Relaxed structures from a DFT study of In on C's site in SiC (P63mc)

They can include metastable forms and reference structures, such as a clean host or a free molecule. Learned potentials proposed many of the starting structures, and made any amorphous part.

A periodic cell (C91InSi92, charge -1), relaxed in r2SCAN:
184
Lattice="1.5389 7.9964 10.0772 10.7724 7.9964 0 -9.2335 10.6619 0" pbc="T T T"
Si -0.001 5.316 0.001
Si 6.154 5.339 0.009
Si -4.618 7.997 -0.001
Si -1.543 7.978 0.013
Si 1.541 7.98 0.014
Si -0.004 10.647 0.003
Si -3.081 10.655 0.001
Si -4.62 13.33 0.004
Si -1.542 13.324 0
Si 1.545 13.325 -0.001
Si 4.625 13.321 0.006
Si 3.084 15.99 0.002
C 1.596 2.696 1.781
C 9.172 10.692 1.778
C 1.538 18.587 1.779
C -0.001 5.318 1.892
C 3.091 5.332 1.881
C -4.625 7.995 1.886
C -1.546 7.983 1.896
C 1.543 7.984 1.897
C 4.623 7.998 1.884
C 7.702 7.995 1.888
C -6.165 10.665 1.891
C -3.083 10.653 1.888
C -0.006 10.652 1.89
C 3.069 10.655 1.884
C 6.146 10.661 1.874
C -4.609 13.327 1.887
C -1.536 13.318 1.885
C 1.539 13.317 1.886
C 4.617 13.315 1.888
C 7.682 13.328 1.878
C -3.07 15.997 1.892
C 0.001 15.976 1.878
C 3.078 15.982 1.885
Si 10.769 9.769 2.143
Si -1.555 4.436 2.51
Si 1.553 4.437 2.511
Si -3.091 7.106 2.52
Si -0.002 7.096 2.524
Si 3.09 7.108 2.52
Si 6.163 7.11 2.522
Si -4.628 9.773 2.52
Si -1.545 9.763 2.519
Si 1.532 9.765 2.518
Si 4.61 9.775 2.514
Si 7.689 9.78 2.507
Si -6.152 12.45 2.514
Si -3.072 12.432 2.517
Si 0.001 12.43 2.516
Si 3.076 12.431 2.515
Si 6.153 12.432 2.517
Si -4.608 15.105 2.519
Si -1.536 15.092 2.516
Si 1.54 15.094 2.515
Si 4.614 15.092 2.516
Si 0.009 17.753 2.508
Si 3.068 17.757 2.512
C 1.604 4.542 4.406
C -0.003 7.105 4.413
C 3.102 7.141 4.41
C -4.63 9.776 4.41
C -1.546 9.764 4.409
C 1.522 9.768 4.409
C 4.578 9.781 4.406
C 7.578 9.771 4.404
C -6.039 12.445 4.409
C -3.041 12.42 4.409
C 0.009 12.426 4.409
C 3.073 12.428 4.409
C 6.145 12.435 4.411
C 9.166 12.536 4.404
C -4.597 15.109 4.412
C -1.553 15.061 4.409
C 1.54 15.078 4.411
C 4.631 15.065 4.409
C 7.668 15.137 4.412
C -0.054 17.656 4.407
C 3.129 17.662 4.409
C -3.073 17.769 4.413
In 1.534 20.433 4.419
Si -0.003 5.322 5.027
Si -1.547 7.992 5.031
Si 1.54 7.993 5.028
Si 4.629 8.012 5.031
Si -3.084 10.65 5.029
Si -0.011 10.653 5.029
Si 3.055 10.655 5.03
Si 6.099 10.662 5.034
Si -4.552 13.328 5.037
Si -1.529 13.304 5.032
Si 1.54 13.311 5.033
Si 4.615 13.309 5.032
Si 7.655 13.374 5.037
Si -0.023 15.929 5.038
Si 3.101 15.932 5.038
Si -6.115 16.04 5.034
Si -3.066 15.99 5.035
Si 6.139 16.003 5.035
Si -1.531 18.656 5.031
Si 4.606 18.662 5.032
Si 8.932 10.832 5.166
Si 1.536 18.308 5.17
Si 3.377 21.496 5.168
C 1.539 7.987 6.913
C -3.09 10.651 6.914
C -0.011 10.654 6.913
C 3.07 10.659 6.915
C 6.144 10.661 6.926
C -4.596 13.329 6.931
C -1.534 13.321 6.917
C 1.54 13.32 6.921
C 4.614 13.323 6.919
C 7.678 13.336 6.932
C 10.768 13.316 6.912
C -6.133 15.999 6.924
C -3.068 15.992 6.926
C -0.001 15.968 6.935
C 3.079 15.969 6.935
C 6.144 15.996 6.925
C 9.225 15.983 6.917
C -4.605 18.66 6.918
C -1.532 18.654 6.924
C 4.607 18.658 6.923
C 1.537 18.586 7.034
C -0.057 21.352 7.031
C 3.137 21.354 7.031
Si -0.007 8.873 7.535
Si 3.082 8.878 7.536
Si -1.557 11.547 7.532
Si 1.53 11.545 7.539
Si 4.616 11.55 7.541
Si -7.69 16.861 7.532
Si 7.661 11.568 7.607
Si -3.066 14.214 7.558
Si 0 14.198 7.561
Si 3.079 14.201 7.562
Si 6.147 14.222 7.558
Si 9.229 14.207 7.552
Si 1.539 16.833 7.611
Si -4.604 16.888 7.557
Si -1.53 16.875 7.558
Si 4.607 16.879 7.558
Si 7.688 16.875 7.55
Si -3.072 19.549 7.555
Si -0.002 19.542 7.569
Si 3.077 19.543 7.569
Si 6.151 19.546 7.551
Si 1.539 22.209 7.564
Si 4.656 22.229 7.605
C 3.08 8.88 9.422
C 1.535 11.548 9.424
C -1.57 11.56 9.407
C 4.637 11.563 9.415
C 9.235 14.212 9.449
C 7.695 16.878 9.446
C 10.768 16.874 9.421
C 6.147 19.542 9.446
C 3.081 24.841 9.409
C -3.076 14.218 9.45
C -0.001 14.201 9.455
C 3.077 14.203 9.457
C 6.154 14.221 9.451
C 1.537 16.846 9.492
C -4.613 16.886 9.453
C -1.535 16.874 9.454
C 4.612 16.876 9.454
C -3.077 19.547 9.453
C -0.005 19.538 9.464
C 3.074 19.54 9.463
C -1.556 22.226 9.487
C 1.539 22.204 9.458
C 4.643 22.217 9.484
Si 1.539 7.955 10.011
Si -0.034 10.673 10.01
Si 3.104 10.675 10.014
Si -1.547 13.323 10.069
Si 4.622 13.325 10.072
Si 6.156 15.994 10.074
Si 9.239 15.99 10.071
Si -4.621 18.662 10.074
Si 4.61 18.654 10.076
Si 7.686 18.658 10.064
Si 1.542 23.978 10.068

A periodic cell (C91InSi92, charge +1, atomic moments summing to 1.3 μB), relaxed in r2SCAN:
184
Lattice="1.5389 7.9964 10.0772 10.7724 7.9964 0 -9.2335 10.6619 0" pbc="T T T"
Si 6.153 5.342 0.01
Si -4.619 7.997 -0.001
Si -1.547 7.98 0.015
Si 1.544 7.981 0.016
Si -0.003 10.649 0.013
Si -3.083 10.656 0.007
Si 3.075 10.657 0.005
Si -4.621 13.33 0.003
Si -1.542 13.325 0.01
Si 1.544 13.325 0.009
Si 4.627 13.321 0.01
Si 3.082 15.994 0.002
C 1.599 2.699 1.768
C 9.169 10.696 1.765
C 1.538 18.587 1.77
C 0 5.319 1.89
C 3.089 5.332 1.88
C -4.624 7.997 1.886
C -1.545 7.986 1.897
C 1.542 7.986 1.897
C 4.623 7.997 1.884
C 7.702 7.998 1.887
C -6.165 10.666 1.891
C -3.084 10.656 1.891
C -0.005 10.654 1.893
C 3.073 10.656 1.888
C 6.148 10.662 1.875
C -4.612 13.327 1.888
C -1.537 13.322 1.891
C 1.539 13.321 1.891
C 4.617 13.32 1.891
C 7.684 13.329 1.878
C -3.072 15.998 1.893
C 0.001 15.983 1.882
C 3.077 15.987 1.888
Si 10.769 9.775 2.067
Si -1.554 4.438 2.491
Si 1.553 4.438 2.492
Si -3.089 7.107 2.516
Si -0.002 7.099 2.519
Si 3.087 7.108 2.515
Si 6.161 7.111 2.519
Si -4.626 9.772 2.518
Si -1.545 9.765 2.519
Si 1.535 9.766 2.518
Si 4.612 9.773 2.511
Si 7.689 9.782 2.489
Si -6.154 12.449 2.497
Si -3.074 12.433 2.516
Si 0.001 12.432 2.519
Si 3.077 12.432 2.517
Si 6.153 12.435 2.513
Si -4.609 15.105 2.514
Si -1.538 15.097 2.515
Si 1.539 15.096 2.515
Si 4.615 15.097 2.514
Si 0.008 17.758 2.495
Si 3.068 17.761 2.498
C 1.575 4.498 4.405
C -0.003 7.104 4.41
C 3.092 7.128 4.407
C -4.627 9.774 4.41
C -1.545 9.767 4.409
C 1.528 9.769 4.408
C 4.592 9.774 4.404
C 7.629 9.77 4.403
C -6.089 12.44 4.411
C -3.054 12.425 4.408
C 0.005 12.431 4.409
C 3.076 12.432 4.409
C 6.15 12.436 4.41
C 9.195 12.494 4.403
C -4.604 15.106 4.41
C -1.55 15.079 4.409
C 1.538 15.09 4.412
C 4.627 15.082 4.408
C 7.677 15.125 4.409
C -0.033 17.706 4.409
C 3.107 17.709 4.412
C -3.074 17.77 4.413
In 1.539 20.429 4.353
Si -0.004 5.337 5.037
Si -1.544 7.996 5.031
Si 1.538 7.996 5.028
Si 4.625 8.006 5.033
Si -3.082 10.651 5.031
Si -0.007 10.656 5.028
Si 3.06 10.658 5.029
Si 6.1 10.665 5.036
Si -4.554 13.332 5.041
Si -1.529 13.312 5.032
Si 1.54 13.314 5.033
Si 4.612 13.316 5.033
Si 7.655 13.372 5.04
Si -0.02 15.933 5.044
Si 3.097 15.935 5.044
Si -6.114 16.036 5.036
Si -3.069 15.993 5.038
Si 6.144 16 5.038
Si -1.545 18.651 5.045
Si 4.62 18.653 5.047
Si 8.896 10.853 5.216
Si 1.536 18.269 5.226
Si 3.413 21.517 5.219
C 1.539 7.987 6.911
C -3.088 10.655 6.913
C -0.009 10.658 6.911
C 3.075 10.66 6.912
C 6.153 10.661 6.923
C -4.605 13.328 6.931
C -1.537 13.326 6.914
C 1.539 13.324 6.919
C 4.617 13.327 6.916
C 7.684 13.332 6.931
C 10.767 13.318 6.916
C -6.139 15.992 6.922
C -3.073 15.992 6.926
C -0.001 15.977 6.936
C 3.077 15.978 6.936
C 6.148 15.995 6.925
C 9.226 15.986 6.915
C -4.609 18.659 6.917
C -1.536 18.656 6.929
C 4.611 18.657 6.93
C 1.537 18.6 7.037
C -0.044 21.346 7.028
C 3.123 21.346 7.03
Si -0.006 8.878 7.531
Si 3.08 8.88 7.532
Si 1.533 11.548 7.533
Si -1.555 11.551 7.529
Si 4.618 11.554 7.535
Si -7.69 16.867 7.533
Si 7.653 11.574 7.62
Si -3.067 14.216 7.56
Si -0.001 14.199 7.56
Si 3.08 14.201 7.56
Si 6.148 14.223 7.559
Si 9.229 14.217 7.556
Si 1.538 16.826 7.627
Si -4.607 16.888 7.558
Si -1.537 16.874 7.565
Si 4.614 16.876 7.565
Si 7.691 16.879 7.551
Si -3.08 19.547 7.56
Si -0.015 19.535 7.591
Si 3.09 19.535 7.591
Si 6.157 19.545 7.558
Si 1.538 22.224 7.585
Si 4.662 22.232 7.62
C 3.081 8.881 9.418
C -1.571 11.563 9.403
C 1.536 11.551 9.418
C 4.641 11.564 9.409
C 7.695 16.881 9.446
C 10.767 16.875 9.417
C 6.147 19.544 9.45
C 3.08 24.842 9.408
C -3.078 14.219 9.451
C -0.002 14.206 9.453
C 3.079 14.206 9.454
C 6.157 14.222 9.451
C 9.235 14.213 9.451
C -4.616 16.885 9.452
C -1.538 16.877 9.457
C 1.537 16.852 9.496
C 4.612 16.878 9.457
C -3.077 19.549 9.454
C -0.004 19.541 9.472
C 3.075 19.541 9.471
C -1.551 22.224 9.489
C 1.538 22.205 9.466
C 4.638 22.216 9.488
Si 1.538 7.956 9.993
Si -0.037 10.678 9.989
Si 3.108 10.679 9.993
Si -1.547 13.325 10.065
Si 1.538 13.317 10.07
Si 4.624 13.327 10.067
Si 6.157 15.995 10.074
Si 9.236 15.993 10.065
Si -4.621 18.662 10.069
Si 7.688 18.659 10.061
Si 1.541 23.982 10.071

A periodic cell (C91InSi92, charge +3, atomic moments summing to 1.2 μB), relaxed in r2SCAN:
184
Lattice="1.5389 7.9964 10.0772 10.7724 7.9964 0 -9.2335 10.6619 0" pbc="T T T"
Si 6.157 5.342 0.007
Si -4.617 7.995 0.003
Si -1.548 7.984 0.014
Si 1.546 7.986 0.013
Si -3.084 10.653 0.009
Si -0.003 10.654 0.014
Si 3.077 10.657 0.004
Si -4.615 13.325 0.002
Si -1.537 13.322 0.011
Si 1.543 13.324 0.009
Si 4.627 13.321 0.011
Si 3.085 15.993 0.004
C 1.587 2.692 1.806
C 9.183 10.684 1.802
C 1.533 18.606 1.809
C 0.002 5.323 1.893
C 3.089 5.334 1.879
C -4.621 7.995 1.889
C -1.542 7.988 1.895
C 1.541 7.99 1.895
C 4.62 7.998 1.883
C 7.695 7.995 1.889
C -6.162 10.664 1.894
C -3.083 10.656 1.891
C -0.004 10.658 1.893
C 3.073 10.659 1.887
C 6.148 10.663 1.878
C -4.609 13.33 1.886
C -1.537 13.322 1.889
C 1.54 13.323 1.89
C 4.618 13.323 1.893
C 7.689 13.325 1.884
C -3.074 15.995 1.89
C -0.001 15.982 1.882
C 3.075 15.99 1.892
Si 10.769 9.776 2.005
Si -1.547 4.446 2.483
Si 1.556 4.458 2.493
Si -3.082 7.107 2.512
Si 0 7.106 2.519
Si 3.085 7.113 2.513
Si 6.15 7.107 2.518
Si -4.618 9.768 2.518
Si -1.542 9.767 2.519
Si 1.535 9.77 2.518
Si 4.608 9.773 2.508
Si 7.675 9.772 2.485
Si -6.136 12.441 2.496
Si -3.071 12.432 2.515
Si 0.002 12.433 2.521
Si 3.077 12.434 2.518
Si 6.152 12.436 2.512
Si -4.609 15.107 2.514
Si -1.542 15.094 2.514
Si 1.537 15.095 2.515
Si 4.618 15.099 2.513
Si -0.012 17.749 2.492
Si 3.077 17.761 2.492
C 1.582 4.514 4.403
C -0.004 7.103 4.411
C 3.088 7.135 4.407
C -4.625 9.77 4.412
C -1.544 9.767 4.41
C 1.529 9.77 4.409
C 4.591 9.773 4.404
C 7.633 9.758 4.399
C -6.087 12.439 4.408
C -3.054 12.423 4.408
C 0.005 12.431 4.412
C 3.077 12.434 4.411
C 6.149 12.439 4.41
C 9.236 12.435 4.401
C -4.607 15.106 4.411
C -1.558 15.076 4.409
C 1.535 15.093 4.414
C 4.621 15.101 4.409
C 7.691 15.11 4.408
C -0.056 17.701 4.405
C -3.087 17.765 4.413
C 3.073 17.77 4.408
In 1.582 20.433 4.365
Si -1.539 7.998 5.036
Si 1.537 8.001 5.033
Si 4.617 8.006 5.037
Si -3.078 10.651 5.037
Si -0.006 10.656 5.032
Si 3.057 10.661 5.032
Si 6.077 10.673 5.042
Si -4.543 13.336 5.046
Si -1.529 13.306 5.037
Si 1.539 13.31 5.037
Si 4.604 13.325 5.038
Si 7.649 13.365 5.048
Si -0.033 15.91 5.048
Si -3.075 15.99 5.043
Si 6.15 15.996 5.043
Si -6.104 16.052 5.041
Si 0.011 5.346 5.05
Si 3.084 15.936 5.051
Si -1.572 18.635 5.055
Si 4.632 18.658 5.058
Si 8.818 10.856 5.229
Si -7.309 13.561 5.214
Si 1.484 18.199 5.236
C 1.538 7.992 6.917
C -3.085 10.656 6.919
C -0.005 10.66 6.918
C 3.076 10.661 6.917
C 6.153 10.661 6.924
C -4.605 13.328 6.932
C -1.537 13.325 6.921
C 1.541 13.326 6.923
C 4.619 13.33 6.92
C 7.692 13.327 6.929
C 10.771 13.323 6.922
C -6.141 15.997 6.926
C -3.075 15.991 6.929
C -0.003 15.979 6.934
C 3.077 15.986 6.934
C 6.153 15.994 6.925
C 9.229 15.987 6.919
C -4.612 18.66 6.921
C -1.543 18.652 6.93
C 4.614 18.656 6.93
C 1.532 18.623 7.008
C -0.02 21.327 6.993
C 3.117 21.344 7.008
Si -0.006 8.881 7.533
Si 3.079 8.883 7.536
Si -1.551 11.549 7.534
Si 1.535 11.55 7.535
Si 4.613 11.556 7.541
Si -7.687 16.877 7.54
Si 7.647 11.578 7.617
Si -3.066 14.215 7.564
Si -0.001 14.197 7.563
Si 3.08 14.202 7.562
Si 6.15 14.225 7.561
Si 9.233 14.221 7.56
Si 1.537 16.817 7.626
Si -4.606 16.889 7.563
Si -1.544 16.87 7.568
Si 4.62 16.875 7.567
Si 7.694 16.88 7.555
Si -3.085 19.544 7.564
Si -0.028 19.525 7.595
Si 3.1 19.536 7.588
Si 6.161 19.545 7.562
Si 1.549 22.234 7.583
Si 4.67 22.238 7.619
C 3.081 8.882 9.43
C -1.564 11.562 9.419
C 1.539 11.552 9.429
C 4.641 11.564 9.422
C 6.16 14.22 9.449
C 7.696 16.882 9.449
C 10.768 16.877 9.427
C 3.08 24.848 9.424
C -3.077 14.218 9.454
C 0 14.208 9.455
C 3.08 14.21 9.454
C 9.236 14.214 9.451
C -4.615 16.883 9.456
C -1.539 16.877 9.456
C 1.537 16.862 9.488
C 4.614 16.878 9.455
C -3.078 19.547 9.454
C -0.006 19.54 9.467
C 3.074 19.542 9.464
C 6.149 19.546 9.451
C -1.541 22.218 9.48
C 1.539 22.205 9.459
C 4.633 22.215 9.486
Si 1.537 7.961 9.988
Si -0.033 10.678 9.983
Si 3.109 10.679 9.989
Si -1.544 13.33 10.069
Si 1.54 13.325 10.071
Si 4.626 13.333 10.068
Si 6.158 15.995 10.073
Si 9.231 15.992 10.065
Si -4.616 18.657 10.071
Si 7.686 18.658 10.063
Si 1.537 23.982 10.071

A periodic cell (C91InSi92, atomic moments summing to 0.6 μB), relaxed in r2SCAN:
184
Lattice="1.5389 7.9964 10.0772 10.7724 7.9964 0 -9.2335 10.6619 0" pbc="T T T"
Si 6.155 5.34 0.008
Si -4.618 7.996 0.002
Si -1.545 7.978 0.015
Si 1.542 7.98 0.014
Si -0.004 10.648 0.009
Si -3.084 10.654 0.006
Si 3.073 10.657 0
Si -4.619 13.329 0.003
Si -1.54 13.322 0.006
Si 1.546 13.325 0.003
Si 4.627 13.322 0.01
Si 3.084 15.992 0.004
C 1.599 2.699 1.774
C 9.17 10.691 1.774
C 1.533 18.588 1.777
C 0 5.318 1.892
C 3.092 5.334 1.879
C -4.624 7.994 1.888
C -1.545 7.983 1.896
C 1.542 7.985 1.897
C 4.622 7.999 1.882
C 7.699 7.995 1.889
C -6.167 10.665 1.893
C -3.085 10.653 1.89
C -0.006 10.653 1.892
C 3.07 10.656 1.885
C 6.146 10.661 1.875
C -4.609 13.329 1.886
C -1.537 13.318 1.888
C 1.539 13.319 1.889
C 4.618 13.318 1.892
C 7.686 13.325 1.881
C -3.072 15.996 1.891
C -0.001 15.978 1.879
C 3.075 15.987 1.89
Si 10.77 9.774 2.107
Si -1.551 4.431 2.498
Si 1.557 4.441 2.506
Si -3.088 7.104 2.518
Si -0.002 7.096 2.522
Si 3.089 7.109 2.518
Si 6.158 7.109 2.52
Si -4.629 9.771 2.52
Si -1.546 9.763 2.52
Si 1.532 9.766 2.519
Si 4.609 9.774 2.511
Si 7.687 9.778 2.497
Si -3.074 12.431 2.518
Si 0.001 12.431 2.519
Si 3.076 12.432 2.517
Si 6.152 12.433 2.515
Si -6.15 12.451 2.508
Si -4.609 15.105 2.518
Si -1.539 15.092 2.516
Si 1.537 15.095 2.516
Si 4.613 15.097 2.516
Si 0.002 17.752 2.503
Si 3.062 17.764 2.505
C 1.606 4.548 4.406
C -0.006 7.102 4.412
C 3.099 7.144 4.409
C -4.634 9.772 4.411
C -1.548 9.763 4.41
C 1.523 9.769 4.409
C 4.583 9.78 4.404
C 7.593 9.763 4.404
C -6.054 12.448 4.411
C -3.047 12.418 4.409
C 0.007 12.427 4.41
C 3.074 12.431 4.41
C 6.146 12.436 4.411
C 9.199 12.474 4.406
C -4.601 15.108 4.412
C -1.559 15.06 4.409
C 1.535 15.084 4.412
C 4.62 15.084 4.41
C 7.677 15.118 4.411
C -0.071 17.656 4.407
C 3.086 17.72 4.413
C -3.083 17.765 4.413
In 1.573 20.436 4.386
Si 0.008 5.325 5.033
Si -1.546 7.991 5.032
Si 1.538 7.994 5.03
Si 4.623 8.011 5.033
Si -3.087 10.649 5.031
Si -0.011 10.653 5.03
Si 3.056 10.657 5.03
Si 6.092 10.665 5.035
Si -4.555 13.329 5.039
Si -1.532 13.301 5.033
Si 1.539 13.312 5.034
Si 4.61 13.319 5.033
Si 7.662 13.357 5.039
Si -0.033 15.918 5.04
Si -6.111 16.047 5.035
Si -3.072 15.987 5.037
Si 3.085 15.95 5.041
Si 6.141 15.998 5.037
Si -1.552 18.643 5.038
Si 4.607 18.667 5.04
Si 8.901 10.803 5.196
Si 1.475 18.297 5.2
Si 3.386 21.521 5.185
C 1.538 7.987 6.914
C -3.091 10.652 6.915
C -0.01 10.655 6.914
C 3.072 10.66 6.914
C 6.149 10.661 6.924
C -4.598 13.329 6.932
C -1.535 13.321 6.918
C 1.54 13.322 6.921
C 4.615 13.326 6.917
C 7.684 13.329 6.93
C 10.77 13.316 6.915
C -6.133 16 6.925
C -3.071 15.991 6.927
C -0.002 15.97 6.936
C 3.076 15.977 6.934
C 6.145 15.994 6.924
C 9.225 15.983 6.917
C -4.607 18.661 6.919
C -1.537 18.653 6.927
C 4.607 18.659 6.926
C 1.53 18.594 7.035
C -0.044 21.34 7.022
C 3.139 21.357 7.038
Si -0.008 8.875 7.534
Si 3.081 8.879 7.536
Si -1.557 11.547 7.531
Si 1.531 11.546 7.537
Si 4.617 11.553 7.538
Si -7.688 16.864 7.534
Si 7.659 11.569 7.612
Si -3.067 14.214 7.56
Si -0.001 14.197 7.562
Si 3.079 14.203 7.56
Si 6.149 14.221 7.557
Si 9.231 14.21 7.554
Si 1.537 16.829 7.618
Si -4.605 16.888 7.56
Si -1.535 16.872 7.562
Si 4.609 16.879 7.56
Si 7.689 16.876 7.551
Si -3.077 19.547 7.558
Si -0.012 19.533 7.585
Si 3.082 19.545 7.576
Si 6.152 19.547 7.554
Si 1.547 22.216 7.573
Si 4.662 22.233 7.613
C 3.08 8.88 9.422
C 1.536 11.549 9.422
C -1.569 11.561 9.407
C 4.642 11.565 9.411
C 6.157 14.221 9.449
C 9.235 14.212 9.449
C 7.695 16.879 9.446
C 10.767 16.874 9.42
C 6.147 19.544 9.448
C 3.081 24.841 9.411
C -3.075 14.218 9.453
C -0.001 14.202 9.455
C 3.078 14.205 9.454
C 1.536 16.849 9.493
C -4.613 16.886 9.455
C -1.537 16.874 9.456
C 4.612 16.877 9.454
C -3.078 19.547 9.454
C -0.007 19.538 9.47
C 3.073 19.54 9.465
C -1.549 22.222 9.485
C 1.538 22.204 9.461
C 4.643 22.218 9.489
Si 1.537 7.955 10.003
Si -0.035 10.674 10
Si 3.109 10.678 10.005
Si -1.545 13.323 10.069
Si 1.539 13.314 10.075
Si 4.625 13.327 10.069
Si 6.157 15.994 10.073
Si 9.237 15.991 10.069
Si -4.622 18.662 10.074
Si 7.686 18.658 10.063
Si 1.541 23.98 10.069

A periodic cell (C91InSi92, charge +2, atomic moments summing to 1.9 μB), relaxed in r2SCAN:
184
Lattice="1.5389 7.9964 10.0772 10.7724 7.9964 0 -9.2335 10.6619 0" pbc="T T T"
Si 6.154 5.341 0.008
Si -4.618 7.996 -0.001
Si -1.546 7.985 0.011
Si 1.544 7.986 0.012
Si -3.082 10.655 0.003
Si -0.003 10.654 0.008
Si 3.076 10.658 0.001
Si -4.617 13.327 0.002
Si -1.54 13.324 0.005
Si 1.542 13.323 0.005
Si 4.626 13.32 0.007
Si 3.084 15.991 0.001
C 1.583 2.69 1.811
C 9.186 10.687 1.81
C 1.538 18.603 1.811
C -0.001 5.325 1.893
C 3.087 5.333 1.881
C -4.622 7.996 1.885
C -1.543 7.989 1.893
C 1.542 7.99 1.894
C 4.621 7.998 1.884
C 7.698 7.996 1.89
C -6.16 10.663 1.892
C -3.081 10.657 1.888
C -0.004 10.658 1.889
C 3.072 10.659 1.885
C 6.148 10.663 1.877
C -4.611 13.329 1.887
C -1.537 13.321 1.886
C 1.539 13.322 1.887
C 4.617 13.32 1.889
C 7.685 13.33 1.88
C -3.074 15.996 1.891
C 0.001 15.981 1.88
C 3.078 15.984 1.885
Si 10.77 9.772 2.046
Si -1.554 4.456 2.497
Si 1.552 4.456 2.497
Si -3.086 7.112 2.515
Si -0.001 7.108 2.52
Si 3.086 7.112 2.514
Si 6.154 7.108 2.519
Si -4.618 9.77 2.518
Si -1.542 9.768 2.517
Si 1.535 9.77 2.516
Si 4.608 9.774 2.51
Si 7.675 9.774 2.495
Si -6.138 12.44 2.501
Si -3.071 12.433 2.514
Si 0.002 12.433 2.518
Si 3.077 12.433 2.517
Si 6.152 12.436 2.514
Si -4.61 15.107 2.515
Si -1.54 15.094 2.514
Si 1.539 15.094 2.515
Si 4.62 15.095 2.514
Si -0.007 17.748 2.498
Si 3.084 17.751 2.5
C 1.577 4.512 4.404
C -0.001 7.11 4.411
C 3.091 7.134 4.407
C -4.621 9.774 4.41
C -1.542 9.77 4.408
C 1.528 9.771 4.408
C 4.587 9.775 4.405
C 7.616 9.768 4.402
C -6.078 12.437 4.407
C -3.051 12.425 4.407
C 0.006 12.431 4.41
C 3.076 12.433 4.41
C 6.149 12.438 4.411
C 9.193 12.508 4.403
C -4.606 15.107 4.411
C -1.554 15.076 4.408
C 1.539 15.088 4.412
C 4.632 15.079 4.408
C 7.681 15.131 4.408
C -0.042 17.697 4.406
C 3.117 17.701 4.407
C -3.079 17.769 4.412
In 1.541 20.433 4.405
Si -0.002 5.349 5.044
Si -1.542 8.001 5.034
Si 1.538 8.002 5.032
Si 4.622 8.008 5.035
Si -3.076 10.652 5.034
Si -0.006 10.657 5.03
Si 3.057 10.66 5.031
Si 6.087 10.669 5.038
Si -4.544 13.333 5.042
Si -1.528 13.309 5.035
Si 1.54 13.311 5.036
Si 4.611 13.315 5.036
Si 7.648 13.383 5.042
Si -0.025 15.921 5.043
Si 3.102 15.924 5.043
Si -6.11 16.048 5.039
Si -3.071 15.992 5.04
Si 6.148 16.001 5.039
Si -1.554 18.647 5.048
Si 4.631 18.649 5.05
Si 8.859 10.877 5.194
Si -7.324 13.542 5.196
Si 1.537 18.226 5.198
C 1.539 7.993 6.917
C -3.085 10.656 6.918
C -0.006 10.659 6.917
C 3.074 10.661 6.918
C 6.15 10.662 6.925
C -4.605 13.328 6.93
C -1.537 13.325 6.92
C 1.54 13.325 6.923
C 4.617 13.327 6.921
C 7.685 13.334 6.93
C 10.769 13.325 6.92
C -6.142 15.997 6.925
C -3.074 15.992 6.927
C -0.002 15.978 6.933
C 3.079 15.979 6.933
C 6.15 15.996 6.925
C 9.228 15.989 6.919
C -4.611 18.66 6.92
C -1.539 18.655 6.927
C 4.614 18.656 6.927
C 1.537 18.613 7.003
C -0.036 21.342 7
C 3.113 21.342 7
Si -0.006 8.881 7.536
Si 3.08 8.883 7.536
Si -1.551 11.549 7.535
Si 1.533 11.549 7.537
Si 4.614 11.554 7.542
Si -7.69 16.876 7.539
Si 7.651 11.576 7.612
Si -3.067 14.216 7.56
Si -0.001 14.2 7.561
Si 3.08 14.202 7.562
Si 6.148 14.225 7.56
Si 9.228 14.22 7.558
Si 1.539 16.825 7.616
Si -4.606 16.889 7.56
Si -1.539 16.873 7.563
Si 4.617 16.875 7.564
Si 7.692 16.88 7.554
Si -3.081 19.547 7.56
Si -0.019 19.534 7.579
Si 3.094 19.533 7.58
Si 6.159 19.544 7.558
Si 1.539 22.231 7.576
Si 4.664 22.235 7.611
C 3.081 8.882 9.43
C -1.564 11.562 9.42
C 1.537 11.552 9.431
C 4.637 11.563 9.425
C 7.696 16.881 9.448
C 10.769 16.878 9.43
C 6.149 19.545 9.448
C 3.079 24.849 9.422
C -3.079 14.218 9.451
C -0.001 14.208 9.454
C 3.079 14.209 9.455
C 6.157 14.221 9.451
C 9.235 14.215 9.451
C -4.616 16.884 9.453
C -1.538 16.877 9.454
C 1.538 16.86 9.485
C 4.614 16.878 9.454
C -3.078 19.548 9.453
C -0.004 19.542 9.46
C 3.075 19.542 9.46
C -1.547 22.221 9.482
C 1.539 22.206 9.456
C 4.632 22.213 9.479
Si 1.538 7.96 9.997
Si -0.032 10.678 9.996
Si 3.105 10.678 9.998
Si -1.546 13.33 10.068
Si 1.539 13.325 10.073
Si 4.624 13.332 10.07
Si 6.157 15.995 10.074
Si 9.232 15.992 10.068
Si -4.616 18.658 10.071
Si 7.685 18.658 10.065
Si 1.537 23.981 10.07
